Relaxed structures from a DFT study of interstitial H at the 30° Shockley partial in Ge (Fd-3m)

They can include metastable forms and reference structures, such as a clean host or a free molecule. Learned potentials proposed many of the starting structures, and made any amorphous part.

The defect in the dipole's cell (Ge576H, charge -1), relaxed in r2SCAN:
577
Lattice="21.4749 -19.7064 0.976 20.3655 19.7064 -0.8394 0 0 16.0607" pbc="T T T"
Ge 12.516 9.417 -0.332
Ge 28.772 10.252 -0.284
Ge 17.224 6.142 -0.158
Ge 26.492 6.965 -0.193
Ge 26.472 9.414 -0.2
Ge 14.855 10.232 -0.207
Ge 14.885 12.702 -0.185
Ge 21.942 2.859 -0.052
Ge 17.28 3.684 -0.087
Ge 24.244 3.686 -0.081
Ge 24.188 6.14 -0.137
Ge 19.545 6.958 -0.13
Ge 19.527 9.416 -0.144
Ge 21.846 10.234 -0.142
Ge 21.855 12.692 -0.113
Ge 17.224 13.516 -0.118
Ge 24.169 13.514 -0.143
Ge 24.208 15.971 -0.073
Ge 17.29 15.976 -0.033
Ge 19.627 16.808 -0.013
Ge 19.748 -0.417 0.085
Ge 15.199 0.404 0.08
Ge 22.048 0.404 0.059
Ge 12.934 -0.431 0.165
Ge 12.97 -2.9 0.292
Ge 26.883 -2.87 0.262
Ge 29.329 -6.955 0.424
Ge 10.747 -6.3 0.46
Ge 31.665 -6.101 0.537
Ge 10.741 -3.894 0.461
Ge 31.675 -3.608 0.475
Ge 8.412 -7.023 0.581
Ge 6.142 -2.895 0.703
Ge 34.043 -2.842 0.896
Ge 6.2 -0.411 0.873
Ge 3.943 0.427 0.971
Ge 41.3 -0.428 1.109
Ge 39.018 0.419 1.174
Ge 4.229 2.884 1.19
Ge 34.265 -0.389 1.347
Ge 6.596 3.684 1.27
Ge 6.646 6.15 1.364
Ge 34.563 3.777 1.494
Ge 34.585 6.215 1.538
Ge 8.995 6.936 1.581
Ge 11.347 10.263 1.648
Ge 32.26 3.007 1.723
Ge 29.948 7.03 1.68
Ge 29.94 9.465 1.699
Ge 9.597 -0.651 1.797
Ge 11.436 2.806 1.758
Ge 13.755 3.666 1.843
Ge 13.712 6.131 1.753
Ge 27.662 6.163 1.804
Ge 16.04 6.955 1.835
Ge 16.032 9.419 1.813
Ge 25.313 10.23 1.818
Ge 25.315 12.679 1.844
Ge 18.459 2.862 1.943
Ge 25.412 2.867 1.927
Ge 20.77 3.681 1.946
Ge 27.701 3.71 1.862
Ge 20.712 6.137 1.886
Ge 23.024 6.957 1.872
Ge 23.003 9.411 1.861
Ge 18.36 10.235 1.862
Ge 18.38 12.696 1.891
Ge 20.705 13.516 1.907
Ge 30.087 -0.398 2.022
Ge 25.533 0.411 2.027
Ge 20.76 15.975 1.984
Ge 23.08 16.806 1.961
Ge 16.287 -0.42 2.139
Ge 23.239 -0.42 2.064
Ge 11.748 0.382 2.147
Ge 18.587 0.408 2.093
Ge 18.769 -16.816 2.189
Ge 21.089 -15.986 2.165
Ge 21.139 -13.527 2.243
Ge 21.065 -3.692 2.205
Ge 16.421 -2.875 2.227
Ge 23.376 -2.874 2.209
Ge 16.527 -12.682 2.305
Ge 23.465 -12.71 2.259
Ge 16.526 -10.233 2.331
Ge 23.48 -10.248 2.289
Ge 18.837 -9.418 2.289
Ge 25.809 -9.436 2.339
Ge 18.813 -6.964 2.278
Ge 25.798 -6.972 2.318
Ge 14.173 -6.162 2.349
Ge 21.125 -6.147 2.265
Ge 14.129 -3.709 2.296
Ge 28.082 -3.684 2.311
Ge 32.237 0.646 2.348
Ge 28.127 -6.149 2.402
Ge 9.582 -3.008 2.436
Ge 30.399 -2.824 2.401
Ge 30.493 -10.285 2.509
Ge 11.895 -9.452 2.457
Ge 11.882 -7.015 2.481
Ge 32.846 -6.958 2.578
Ge 7.255 -6.216 2.609
Ge 7.278 -3.778 2.655
Ge 35.194 -6.168 2.788
Ge 7.569 0.375 2.8
Ge 35.25 -3.701 2.88
Ge 37.616 -2.898 2.959
Ge 2.837 -0.429 2.974
Ge 0.556 0.416 3.033
Ge 37.898 -0.44 3.169
Ge 35.643 0.405 3.26
Ge 7.797 2.824 3.259
Ge 35.701 2.888 3.441
Ge 10.174 6.074 3.624
Ge 33.429 7.02 3.565
Ge 10.168 3.579 3.692
Ge 31.094 3.894 3.691
Ge 31.092 6.3 3.69
Ge 12.509 6.932 3.734
Ge 12.517 9.416 3.684
Ge 28.783 10.25 3.735
Ge 26.499 6.975 3.82
Ge 26.476 9.425 3.816
Ge 14.854 10.235 3.809
Ge 14.88 12.706 3.832
Ge 14.951 2.853 3.894
Ge 28.868 2.894 3.859
Ge 17.273 3.677 3.932
Ge 24.247 3.687 3.932
Ge 17.218 6.137 3.86
Ge 24.195 6.142 3.877
Ge 19.54 6.955 3.887
Ge 19.526 9.415 3.871
Ge 21.846 10.235 3.874
Ge 21.862 12.693 3.902
Ge 17.218 13.515 3.903
Ge 24.18 13.515 3.871
Ge 24.228 15.973 3.939
Ge 28.899 0.425 3.995
Ge 21.947 2.862 3.962
Ge 17.279 15.976 3.988
Ge 19.614 16.806 4.007
Ge 19.788 -0.415 4.091
Ge 26.636 -0.417 4.076
Ge 15.075 0.401 4.129
Ge 22.083 0.408 4.067
Ge 22.221 -16.819 4.162
Ge 17.636 -15.977 4.219
Ge 24.558 -15.99 4.185
Ge 17.593 -3.695 4.233
Ge 24.556 -3.698 4.239
Ge 19.894 -2.87 4.203
Ge 12.767 -0.457 4.243
Ge 17.672 -13.52 4.29
Ge 24.619 -13.529 4.269
Ge 19.987 -12.7 4.261
Ge 26.958 -12.719 4.337
Ge 19.994 -10.242 4.292
Ge 15.368 -9.418 4.349
Ge 22.313 -9.427 4.294
Ge 15.346 -6.969 4.343
Ge 22.292 -6.969 4.281
Ge 24.614 -6.156 4.309
Ge 17.651 -6.148 4.288
Ge 12.972 -2.902 4.316
Ge 26.87 -2.866 4.278
Ge 13.069 -10.257 4.43
Ge 26.985 -10.249 4.36
Ge 29.336 -6.953 4.435
Ge 29.324 -9.436 4.488
Ge 10.699 -6.167 4.486
Ge 31.674 -6.098 4.544
Ge 10.683 -3.706 4.494
Ge 31.692 -3.605 4.468
Ge 8.405 -7.013 4.601
Ge 6.186 -2.927 4.71
Ge 6.397 -0.461 4.824
Ge 34.081 -2.864 4.886
Ge 4.095 0.406 4.942
Ge 32.312 0.64 4.924
Ge 34.454 -0.427 5.234
Ge 41.241 -0.429 5.163
Ge 38.963 0.417 5.228
Ge 4.252 2.875 5.196
Ge 6.611 3.675 5.267
Ge 6.655 6.145 5.369
Ge 34.588 3.785 5.468
Ge 34.595 6.221 5.544
Ge 32.295 2.995 5.589
Ge 9.001 6.935 5.591
Ge 29.944 7.035 5.728
Ge 29.941 9.468 5.735
Ge 11.346 10.265 5.662
Ge 11.404 2.79 5.788
Ge 13.7 6.12 5.774
Ge 27.657 6.166 5.822
Ge 16.029 9.414 5.827
Ge 25.311 10.227 5.837
Ge 30.261 -0.373 5.911
Ge 25.408 2.869 5.948
Ge 13.736 3.649 5.864
Ge 27.697 3.713 5.859
Ge 20.715 6.137 5.9
Ge 16.032 6.948 5.852
Ge 23.026 6.956 5.886
Ge 23.002 9.409 5.876
Ge 18.359 10.231 5.877
Ge 18.382 12.693 5.905
Ge 25.309 12.675 5.868
Ge 20.708 13.516 5.919
Ge 18.465 2.862 5.957
Ge 20.774 3.682 5.961
Ge 20.766 15.975 5.993
Ge 23.089 16.808 5.968
Ge 16.324 -0.421 6.106
Ge 23.217 -0.42 6.106
Ge 18.614 0.409 6.08
Ge 25.504 0.415 6.075
Ge 18.759 -16.816 6.206
Ge 21.081 -15.984 6.185
Ge 21.062 -3.692 6.223
Ge 16.426 -2.876 6.234
Ge 23.371 -2.874 6.226
Ge 21.135 -13.525 6.26
Ge 16.534 -12.677 6.311
Ge 23.46 -12.703 6.277
Ge 16.528 -10.229 6.344
Ge 23.481 -10.243 6.305
Ge 18.839 -9.416 6.305
Ge 18.811 -6.962 6.298
Ge 25.806 -6.963 6.331
Ge 21.124 -6.147 6.283
Ge 14.135 -3.712 6.318
Ge 28.102 -3.666 6.317
Ge 11.577 0.359 6.27
Ge 11.896 -9.456 6.441
Ge 25.812 -9.429 6.356
Ge 11.887 -7.02 6.443
Ge 14.18 -6.164 6.357
Ge 28.139 -6.137 6.411
Ge 30.433 -2.805 6.393
Ge 30.494 -10.286 6.523
Ge 32.841 -6.957 6.593
Ge 7.248 -6.222 6.636
Ge 9.549 -2.997 6.586
Ge 7.255 -3.786 6.707
Ge 35.188 -6.17 6.809
Ge 35.241 -3.702 6.902
Ge 2.894 -0.425 6.936
Ge 7.387 0.412 6.926
Ge 37.598 -2.893 6.981
Ge 0.607 0.416 7.01
Ge 37.783 -0.425 7.217
Ge 9.527 -0.645 7.261
Ge 35.499 0.454 7.299
Ge 7.762 2.846 7.293
Ge 35.67 2.919 7.454
Ge 10.165 6.079 7.644
Ge 33.433 7.026 7.572
Ge 10.15 3.587 7.716
Ge 31.136 3.741 7.652
Ge 31.134 6.195 7.684
Ge 12.515 9.418 7.698
Ge 12.503 6.935 7.751
Ge 26.492 6.966 7.839
Ge 26.472 9.415 7.833
Ge 14.854 10.232 7.823
Ge 28.773 10.252 7.754
Ge 14.884 12.702 7.845
Ge 29.045 0.454 7.919
Ge 14.965 2.852 7.906
Ge 28.862 2.901 7.862
Ge 17.279 3.685 7.944
Ge 17.224 6.143 7.874
Ge 24.188 6.14 7.896
Ge 19.545 6.958 7.901
Ge 19.527 9.416 7.888
Ge 21.845 10.234 7.89
Ge 21.855 12.692 7.92
Ge 17.222 13.517 7.914
Ge 24.169 13.514 7.89
Ge 26.746 -0.417 8.05
Ge 21.944 2.859 7.981
Ge 24.245 3.687 7.951
Ge 17.286 15.979 7.997
Ge 24.207 15.971 7.959
Ge 19.624 16.808 8.018
Ge 19.749 -0.417 8.122
Ge 15.198 0.404 8.111
Ge 22.05 0.405 8.098
Ge 22.231 -16.819 8.171
Ge 17.624 -15.977 8.236
Ge 24.568 -15.992 8.19
Ge 24.564 -3.691 8.249
Ge 19.889 -2.871 8.22
Ge 12.934 -0.431 8.196
Ge 17.665 -13.519 8.305
Ge 24.624 -13.531 8.277
Ge 19.983 -12.701 8.277
Ge 26.964 -12.726 8.347
Ge 19.995 -10.243 8.307
Ge 22.315 -9.426 8.31
Ge 22.299 -6.967 8.295
Ge 24.621 -6.151 8.322
Ge 17.641 -6.146 8.305
Ge 17.586 -3.691 8.251
Ge 12.97 -2.9 8.323
Ge 26.886 -2.868 8.286
Ge 26.986 -10.254 8.373
Ge 13.052 -10.236 8.444
Ge 15.363 -9.422 8.364
Ge 15.335 -6.973 8.361
Ge 29.33 -6.954 8.449
Ge 29.323 -9.438 8.502
Ge 10.747 -6.299 8.492
Ge 10.741 -3.893 8.492
Ge 31.674 -3.606 8.479
Ge 8.412 -7.023 8.617
Ge 31.667 -6.1 8.561
Ge 6.142 -2.895 8.736
Ge 34.05 -2.872 8.909
Ge 6.2 -0.411 8.907
Ge 3.943 0.427 9.006
Ge 41.287 -0.426 9.147
Ge 39 0.418 9.205
Ge 4.228 2.884 9.222
Ge 34.33 -0.422 9.287
Ge 6.596 3.684 9.301
Ge 6.645 6.15 9.394
Ge 34.583 3.79 9.501
Ge 34.59 6.227 9.56
Ge 8.994 6.936 9.611
Ge 32.27 3.055 9.695
Ge 29.961 7.007 9.707
Ge 29.947 9.448 9.731
Ge 11.345 10.264 9.678
Ge 9.598 -0.651 9.829
Ge 11.436 2.807 9.789
Ge 13.711 6.132 9.784
Ge 27.667 6.16 9.833
Ge 16.031 9.421 9.844
Ge 32.229 0.645 9.921
Ge 13.754 3.667 9.874
Ge 27.709 3.706 9.883
Ge 20.712 6.136 9.917
Ge 16.039 6.957 9.866
Ge 23.024 6.956 9.904
Ge 23.003 9.41 9.893
Ge 18.359 10.236 9.893
Ge 25.313 10.229 9.851
Ge 18.377 12.697 9.922
Ge 25.315 12.678 9.876
Ge 20.703 13.517 9.938
Ge 30.066 -0.429 10.007
Ge 18.459 2.861 9.975
Ge 25.419 2.865 9.957
Ge 20.771 3.68 9.977
Ge 20.756 15.976 10.016
Ge 23.077 16.806 9.992
Ge 23.261 -0.419 10.095
Ge 18.586 0.408 10.126
Ge 25.566 0.41 10.053
Ge 18.762 -16.816 10.216
Ge 21.084 -15.986 10.195
Ge 21.068 -3.69 10.235
Ge 23.381 -2.873 10.239
Ge 16.287 -0.42 10.171
Ge 11.748 0.383 10.177
Ge 21.137 -13.527 10.273
Ge 16.532 -12.678 10.331
Ge 23.463 -12.71 10.289
Ge 23.48 -10.249 10.319
Ge 18.84 -9.416 10.318
Ge 18.815 -6.962 10.308
Ge 25.799 -6.972 10.347
Ge 21.128 -6.145 10.295
Ge 14.128 -3.711 10.327
Ge 28.081 -3.688 10.336
Ge 16.421 -2.876 10.258
Ge 16.528 -10.23 10.359
Ge 25.809 -9.436 10.369
Ge 14.174 -6.163 10.38
Ge 28.128 -6.153 10.43
Ge 30.407 -2.845 10.421
Ge 30.492 -10.285 10.539
Ge 11.897 -9.456 10.486
Ge 11.882 -7.018 10.511
Ge 9.582 -3.008 10.467
Ge 32.843 -6.956 10.607
Ge 7.256 -6.216 10.643
Ge 7.278 -3.778 10.688
Ge 35.191 -6.172 10.819
Ge 7.572 0.375 10.831
Ge 35.245 -3.705 10.912
Ge 37.605 -2.894 10.99
Ge 2.83 -0.428 11.007
Ge 0.547 0.417 11.067
Ge 37.846 -0.428 11.197
Ge 35.579 0.434 11.291
Ge 7.797 2.825 11.289
Ge 35.686 2.909 11.473
Ge 33.434 7.014 11.594
H 32.279 0.624 11.661
Ge 10.168 3.58 11.723
Ge 31.107 3.841 11.72
Ge 10.174 6.075 11.654
Ge 31.107 6.263 11.719
Ge 12.516 9.418 11.714
Ge 12.508 6.934 11.764
Ge 26.503 6.971 11.85
Ge 26.478 9.421 11.846
Ge 14.852 10.237 11.841
Ge 28.788 10.24 11.764
Ge 14.95 2.853 11.925
Ge 28.866 2.893 11.892
Ge 17.217 6.137 11.89
Ge 24.198 6.14 11.907
Ge 19.539 6.956 11.917
Ge 19.526 9.415 11.901
Ge 21.845 10.235 11.904
Ge 14.876 12.709 11.866
Ge 21.861 12.694 11.932
Ge 17.214 13.519 11.933
Ge 24.179 13.515 11.901
Ge 28.957 0.432 12.022
Ge 21.951 2.861 11.992
Ge 17.272 3.677 11.962
Ge 24.253 3.685 11.962
Ge 17.272 15.981 12.02
Ge 24.228 15.974 11.968
Ge 19.607 16.808 12.038
Ge 19.794 -0.415 12.12
Ge 26.679 -0.418 12.107
Ge 22.093 0.407 12.096
Ge 22.217 -16.819 12.193
Ge 17.633 -15.976 12.249
Ge 24.555 -15.991 12.216
Ge 19.896 -2.87 12.233
Ge 15.073 0.401 12.159
Ge 17.669 -13.518 12.32
Ge 24.617 -13.53 12.299
Ge 19.986 -12.7 12.291
Ge 19.994 -10.242 12.322
Ge 22.314 -9.427 12.324
Ge 22.294 -6.968 12.311
Ge 24.617 -6.155 12.339
Ge 17.651 -6.149 12.318
Ge 17.593 -3.695 12.263
Ge 24.56 -3.695 12.268
Ge 12.972 -2.903 12.346
Ge 26.878 -2.87 12.309
Ge 12.766 -0.457 12.273
Ge 26.956 -12.72 12.368
Ge 26.984 -10.251 12.39
Ge 15.368 -9.421 12.379
Ge 15.346 -6.971 12.374
Ge 13.068 -10.261 12.46
Ge 29.323 -9.438 12.519
Ge 29.333 -6.956 12.466
Ge 10.7 -6.17 12.516
Ge 10.684 -3.708 12.525
Ge 31.682 -3.608 12.504
Ge 8.408 -7.02 12.632
Ge 31.671 -6.102 12.577
Ge 6.185 -2.925 12.74
Ge 34.071 -2.88 12.925
Ge 6.398 -0.46 12.853
Ge 4.096 0.407 12.97
Ge 41.216 -0.426 13.192
Ge 4.251 2.875 13.225
Ge 34.475 -0.452 13.302
Ge 38.926 0.418 13.264
Ge 6.611 3.676 13.297
Ge 32.318 0.639 13.401
Ge 6.655 6.145 13.399
Ge 34.601 3.797 13.518
Ge 34.596 6.232 13.582
Ge 9.001 6.935 13.622
Ge 32.298 3.046 13.687
Ge 11.346 10.265 13.694
Ge 11.404 2.79 13.818
Ge 13.7 6.12 13.804
Ge 29.956 7.012 13.76
Ge 29.946 9.451 13.762
Ge 13.735 3.65 13.895
Ge 27.7 3.709 13.899
Ge 20.715 6.137 13.928
Ge 27.661 6.162 13.853
Ge 16.032 6.949 13.882
Ge 23.027 6.955 13.914
Ge 16.029 9.414 13.857
Ge 23.002 9.409 13.905
Ge 18.358 10.232 13.906
Ge 25.312 10.226 13.865
Ge 18.382 12.693 13.933
Ge 25.309 12.674 13.896
Ge 20.707 13.516 13.948
Ge 30.198 -0.409 14.03
Ge 18.465 2.862 13.986
Ge 25.411 2.866 13.978
Ge 20.774 3.681 13.989
Ge 20.765 15.976 14.022
Ge 23.088 16.808 13.997
Ge 16.324 -0.422 14.135
Ge 23.231 -0.42 14.132
Ge 18.614 0.408 14.106
Ge 25.525 0.411 14.104
Ge 18.749 -16.817 14.241
Ge 21.074 -15.986 14.215
Ge 21.131 -13.527 14.291
Ge 16.537 -12.675 14.346
Ge 23.457 -12.706 14.307
Ge 23.479 -10.245 14.335
Ge 18.84 -9.415 14.336
Ge 18.812 -6.961 14.328
Ge 21.125 -6.146 14.314
Ge 14.135 -3.714 14.348
Ge 21.064 -3.691 14.253
Ge 16.426 -2.877 14.264
Ge 23.375 -2.874 14.257
Ge 11.578 0.359 14.3
Ge 16.529 -10.227 14.376
Ge 25.809 -9.433 14.387
Ge 25.802 -6.968 14.363
Ge 14.179 -6.167 14.387
Ge 28.134 -6.147 14.445
Ge 28.093 -3.679 14.353
Ge 30.427 -2.84 14.447
Ge 11.897 -9.461 14.472
Ge 11.887 -7.024 14.473
Ge 30.494 -10.286 14.554
Ge 32.839 -6.955 14.629
Ge 9.549 -2.997 14.616
Ge 7.248 -6.222 14.663
Ge 7.255 -3.786 14.735
Ge 35.185 -6.165 14.846
Ge 35.233 -3.694 14.952
Ge 37.592 -2.891 15.017
Ge 2.893 -0.424 14.96
Ge 0.604 0.417 15.031
Ge 7.389 0.413 14.954
Ge 9.528 -0.645 15.291
Ge 37.762 -0.424 15.269
Ge 7.762 2.846 15.322
Ge 35.466 0.453 15.402
Ge 35.666 2.92 15.508
Ge 33.431 7.024 15.614
Ge 10.15 3.587 15.746
Ge 10.166 6.079 15.674
Ge 31.131 6.196 15.739
Ge 31.133 3.743 15.756
Ge 12.504 6.935 15.781
Ge 14.966 2.852 15.935
Ge 28.857 2.902 15.904
Ge 29.021 0.455 16.023
Ge 26.732 -0.418 16.103
Ge 22.23 -16.819 16.199
Ge 24.567 -15.992 16.218
Ge 19.888 -2.871 16.25
Ge 17.622 -15.978 16.274
Ge 17.663 -13.52 16.341
Ge 24.623 -13.531 16.307
Ge 19.981 -12.702 16.31
Ge 19.994 -10.244 16.338
Ge 22.314 -9.427 16.341
Ge 22.297 -6.967 16.327
Ge 17.641 -6.147 16.335
Ge 17.586 -3.692 16.281
Ge 24.562 -3.692 16.282
Ge 26.964 -12.727 16.377
Ge 26.986 -10.255 16.404
Ge 15.363 -9.423 16.396
Ge 15.335 -6.974 16.392
Ge 24.619 -6.152 16.354
Ge 13.052 -10.237 16.478
Ge 29.323 -9.439 16.534
